Relaxed surfaces of Pd5Se2 (C2/c)

Miller indices refer to the conventional cell with roughly a = 13.9 Å, b = 6.1 Å, c = 5.6 Å, beta = 93.3°. A slab's termination, or an adsorbate's site, needn't be the most stable one. Unless it was free, the lattice is the bulk crystal's, which may come from another functional.

A (100) slab (40 Pd and 16 Se atoms), relaxed in r2SCAN with the first 20 atoms held:
56
Lattice="8.2182 0 0 0.7595 8.183 0 0 0 27.9558" pbc="T T F"
Se 2.226 0.509 12.399
Se 1.911 3.968 12.399
Se 6.715 4.601 12.399
Se 6.4 8.059 12.399
Pd 6.689 2.143 12.578
Pd 4.361 3.767 12.578
Pd 2.959 6.235 12.578
Pd 8.85 7.858 12.578
Pd 4.238 1.292 13.978
Pd 0.946 2.037 13.978
Pd 0.509 5.384 13.978
Pd 5.434 6.128 13.978
Pd 6.714 1.186 15.378
Pd 5.312 3.654 15.378
Pd 2.984 5.277 15.378
Pd 1.582 7.745 15.378
Se 2.958 2.82 15.557
Se 7.761 3.453 15.557
Se 7.446 6.911 15.557
Se 4.032 7.544 15.557
Se 0.564 5.813 6.982
Pd 0.798 7.987 7.972
Pd 2.662 6.106 8.154
Pd 2.033 1.574 8.643
Se 4.369 2.02 8.62
Se 4.865 5.32 8.649
Se 7.772 2.039 8.678
Pd 0.783 4.095 8.68
Pd 7.138 6.16 8.794
Pd 4.771 7.809 8.917
Pd 3.172 4.005 10.014
Pd 6.149 3.472 10.076
Pd 6.658 0.325 10.169
Pd 2.273 7.658 10.296
Pd 4.146 1.486 11.036
Pd 0.69 2.273 10.962
Pd 8.678 5.533 11.033
Pd 5.316 6.133 11.011
Pd 1.038 1.843 16.92
Pd 0.628 5.379 16.945
Pd 5.483 5.979 16.923
Pd 4.493 1.056 16.994
Pd 3.67 3.855 17.66
Pd 6.744 3.005 17.787
Pd 2.771 7.507 17.942
Pd 8.012 8.04 17.879
Pd 1.172 3.703 19.038
Pd 7.024 5.352 19.162
Se 0.815 1.309 19.336
Se 5.63 1.29 19.278
Pd 3.151 1.755 19.313
Se 1.078 6.192 19.307
Pd 5.161 7.417 19.276
Pd 3.281 5.406 19.802
Pd 5.145 3.525 19.984
Se 5.379 5.699 20.974

A (100) slab (20 Pd and 8 Se atoms), relaxed in r2SCAN with the first 12 atoms held:
28
Lattice="5.5361 0 0 0 6.0737 0 0 0 26.5561" pbc="T T F"
Pd 4.484 2.103 10.972
Pd 1.716 3.971 10.972
Se 1.123 1.988 12.399
Se 3.891 4.085 12.399
Pd 2.922 0.313 12.578
Pd 0.154 5.76 12.578
Pd 4.668 2.071 13.978
Pd 1.9 4.003 13.978
Pd 0.878 0.313 15.378
Pd 3.646 5.76 15.378
Se 2.677 1.988 15.557
Se 5.445 4.085 15.557
Pd 1.337 0.908 7.353
Pd 4.105 5.166 7.353
Se 4.796 1.075 8.584
Pd 3.032 2.724 8.593
Pd 0.264 3.35 8.593
Se 2.028 4.998 8.584
Pd 1.546 0.85 10.203
Pd 4.314 5.224 10.203
Pd 4.812 2.021 16.879
Pd 2.043 4.053 16.879
Pd 2.41 0.735 17.895
Pd 5.178 5.338 17.895
Pd 0.759 2.711 19.007
Pd 3.527 3.363 19.007
Se 4.464 1.118 19.374
Se 1.695 4.956 19.374

A (310) slab (60 Pd and 24 Se atoms), relaxed in r2SCAN with the first 28 atoms held:
84
Lattice="11.0723 0 0 5.0203 11.3912 0 0 0 24.1869" pbc="T T F"
Pd 5.383 3.515 10.786
Pd 10.919 3.515 10.786
Pd 3.636 5.761 10.85
Pd 9.172 5.761 10.85
Se 8.396 8.32 10.904
Se 13.932 8.32 10.904
Pd 1.052 0.618 10.951
Pd 6.588 0.618 10.951
Pd 2.614 3.014 11.162
Pd 8.151 3.014 11.162
Se 4.413 1.566 12.024
Se 9.949 1.566 12.024
Pd 6.22 9.085 12.114
Pd 11.756 9.085 12.114
Pd 8.841 10.515 12.073
Pd 14.377 10.515 12.073
Se 5.628 6.643 12.163
Se 11.164 6.643 12.163
Pd 7.426 5.195 13.025
Pd 12.962 5.195 13.025
Pd 3.452 7.591 13.236
Pd 8.988 7.591 13.236
Pd 6.404 2.448 13.337
Pd 11.94 2.448 13.337
Se 6.665 11.281 13.283
Se 12.201 11.281 13.283
Pd 4.658 4.694 13.401
Pd 10.194 4.694 13.401
Se 12.825 10.144 6.543
Se 9.899 7.058 6.79
Se 7.226 11.001 7.139
Se 4.743 6.783 7.274
Se 9.265 1.691 7.409
Se 4.959 1.924 7.363
Pd 9.063 9.321 7.386
Pd 14.533 8.853 7.515
Pd 6.229 8.76 7.604
Pd 11.737 8.324 7.654
Pd 15.912 11.233 7.658
Pd 11.077 11.162 7.813
Pd 13.668 6.315 8.342
Pd 1.753 1.666 8.479
Pd 7.069 2.119 8.599
Pd 3.883 3.763 8.553
Pd 9.257 3.776 8.623
Pd 8.262 7.008 8.587
Pd 10.918 5.899 8.674
Se 12.607 4.179 9.129
Pd 4.266 1.067 9.545
Se 7.203 4.81 9.502
Pd 5.676 6.88 9.546
Pd 12.975 10.064 9.461
Pd 7.473 10.26 9.52
Pd 9.499 0.948 9.712
Pd 4.739 9.516 9.888
Pd 10.237 9.553 9.872
Pd 9.261 0.863 14.25
Pd 4.862 9.961 14.347
Pd 10.279 10.173 14.327
Pd 11.519 7.397 14.41
Pd 4.362 1.551 14.726
Pd 5.969 7.117 14.726
Pd 7.65 9.416 14.694
Se 2.672 3.577 14.765
Pd 13.139 9.558 14.778
Se 8.53 4.356 15.157
Pd 1.807 1.266 15.623
Pd 10.502 2.878 15.644
Pd 13.711 6.099 15.602
Pd 6.024 4.277 15.69
Pd 8.689 6.744 15.831
Pd 7.818 2.226 16.069
Pd 3.911 8.423 16.39
Se 11.152 6.243 16.473
Pd 11.621 11.265 16.501
Pd 8.896 11.047 16.604
Se 4.809 6.181 16.655
Pd 10.631 8.656 16.711
Pd 14.421 11.228 16.747
Se 5.475 2.019 16.841
Pd 6.012 10.333 16.798
Se 8.014 8.857 17.076
Se 11.195 1.269 17.371
Se 12.903 9.378 17.367

A (111) slab (60 Pd and 24 Se atoms), relaxed in r2SCAN with the first 36 atoms held:
84
Lattice="8.2182 0 0 3.7939 14.5117 0 0 0 25.8817" pbc="T T F"
Pd 1.356 3.959 10.662
Pd 3.253 11.215 10.662
Pd 7.124 2.355 10.996
Pd 7.099 5.314 11.03
Pd 9.021 9.611 10.996
Pd 8.996 12.57 11.03
Pd 4.648 3.71 11.364
Pd 6.545 10.966 11.364
Pd 9.474 6.845 11.519
Pd 11.371 14.1 11.519
Pd 4.501 6.581 12.261
Pd 6.398 13.837 12.261
Pd 1.233 1.812 12.526
Pd 3.13 9.068 12.526
Se 2.636 4.936 12.63
Se 4.533 12.192 12.63
Se 3.683 1.576 12.655
Se 5.58 8.832 12.655
Se 6.051 4.725 13.227
Se 7.948 11.98 13.227
Se 7.097 1.364 13.252
Se 8.994 8.62 13.252
Pd 8.5 4.488 13.356
Pd 10.397 11.744 13.356
Pd 7.13 6.975 13.62
Pd 9.027 14.231 13.62
Pd 2.157 6.712 14.362
Pd 4.054 13.967 14.362
Pd 5.085 2.59 14.518
Pd 6.982 9.846 14.518
Pd 2.635 0.987 14.852
Pd 2.61 3.945 14.886
Pd 4.532 8.242 14.852
Pd 4.507 11.201 14.886
Pd 8.378 2.341 15.219
Pd 10.275 9.597 15.219
Se 6.866 12.953 7.191
Se 6.049 5.667 7.426
Pd 4.86 14.498 7.782
Pd 3.903 0.651 7.903
Pd 6.193 7.981 8.032
Pd 4.915 11.761 8.257
Pd 9.177 12.719 8.319
Pd 8.18 5.223 8.512
Pd 7.408 10.516 8.549
Pd 6.569 0.862 8.554
Se 8.395 2.572 8.749
Se 9.833 10.172 8.693
Pd 6.031 3.601 8.764
Pd 8.756 7.907 8.769
Se 11.4 13.263 9.096
Se 3.818 2.718 9.176
Se 2.168 6.101 9.229
Pd 4.767 5.988 9.525
Se 5.216 9.711 9.472
Pd 6.746 13.192 9.673
Pd 3.247 8.276 9.835
Pd 1.899 1.226 10.011
Pd 4.735 0.781 10.593
Pd 6.728 7.968 10.702
Pd 4.902 5.588 15.18
Pd 6.896 12.775 15.288
Pd 9.732 12.331 15.871
Pd 8.384 5.28 16.047
Pd 4.884 0.364 16.208
Se 6.414 3.845 16.409
Pd 6.864 7.568 16.357
Se 9.462 7.455 16.653
Se 7.812 10.838 16.706
Se 0.23 0.293 16.786
Pd 2.874 5.649 17.113
Pd 5.6 9.955 17.118
Se 3.236 10.985 17.133
Se 1.797 3.384 17.189
Pd 4.222 3.04 17.332
Pd 5.061 12.694 17.327
Pd 3.45 8.334 17.37
Pd 2.453 0.838 17.563
Pd 6.715 1.795 17.624
Pd 5.437 5.575 17.85
Pd 7.728 12.905 17.978
Pd 10.564 13.57 18.099
Se 5.582 7.889 18.455
Se 4.764 0.603 18.691

A (20-1) slab (30 Pd and 12 Se atoms), relaxed in r2SCAN with the first 14 atoms held:
42
Lattice="6.0737 0 0 -3.0369 8.4829 0 0 0 26.7775" pbc="T T F"
Se 1.048 1.632 11.603
Pd -0.934 3.133 11.969
Pd 3.35 0.914 12.278
Pd 0.313 5.931 12.268
Pd -2.071 7.664 12.273
Pd 2.103 3.711 12.577
Se 4.085 5.212 12.944
Se 1.988 8.477 13.834
Pd 0.934 1.495 14.201
Pd -0.313 4.293 14.5
Pd 2.071 6.026 14.504
Pd -0.313 7.759 14.509
Pd 3.971 2.073 14.808
Se 1.988 3.574 15.175
Se 0.648 4.94 7.384
Se 0.596 0.043 7.523
Pd -1.176 6.447 7.939
Pd 2.926 0.63 8.002
Pd 2.988 4.455 8.044
Se 4.377 2.525 8.149
Pd 0.773 2.5 8.191
Pd 1.802 7.016 8.208
Pd 5.292 0.787 9.904
Pd 0.78 4.724 9.888
Pd 2.863 2.573 10.127
Pd -0.26 7.675 10.223
Pd 4.032 5.391 10.424
Se 1.989 6.815 10.69
Se -1.989 6.875 16.088
Pd 2.042 8.298 16.354
Pd 0.26 6.015 16.555
Pd 0.174 2.633 16.65
Pd 2.257 0.483 16.89
Pd 3.819 4.419 16.873
Pd 2.264 2.707 18.587
Se 4.734 2.682 18.628
Pd -1.802 6.673 18.569
Pd 0.049 0.752 18.733
Pd 0.111 4.577 18.775
Pd 1.176 7.243 18.839
Se 2.441 5.164 19.254
Se 2.389 0.267 19.393
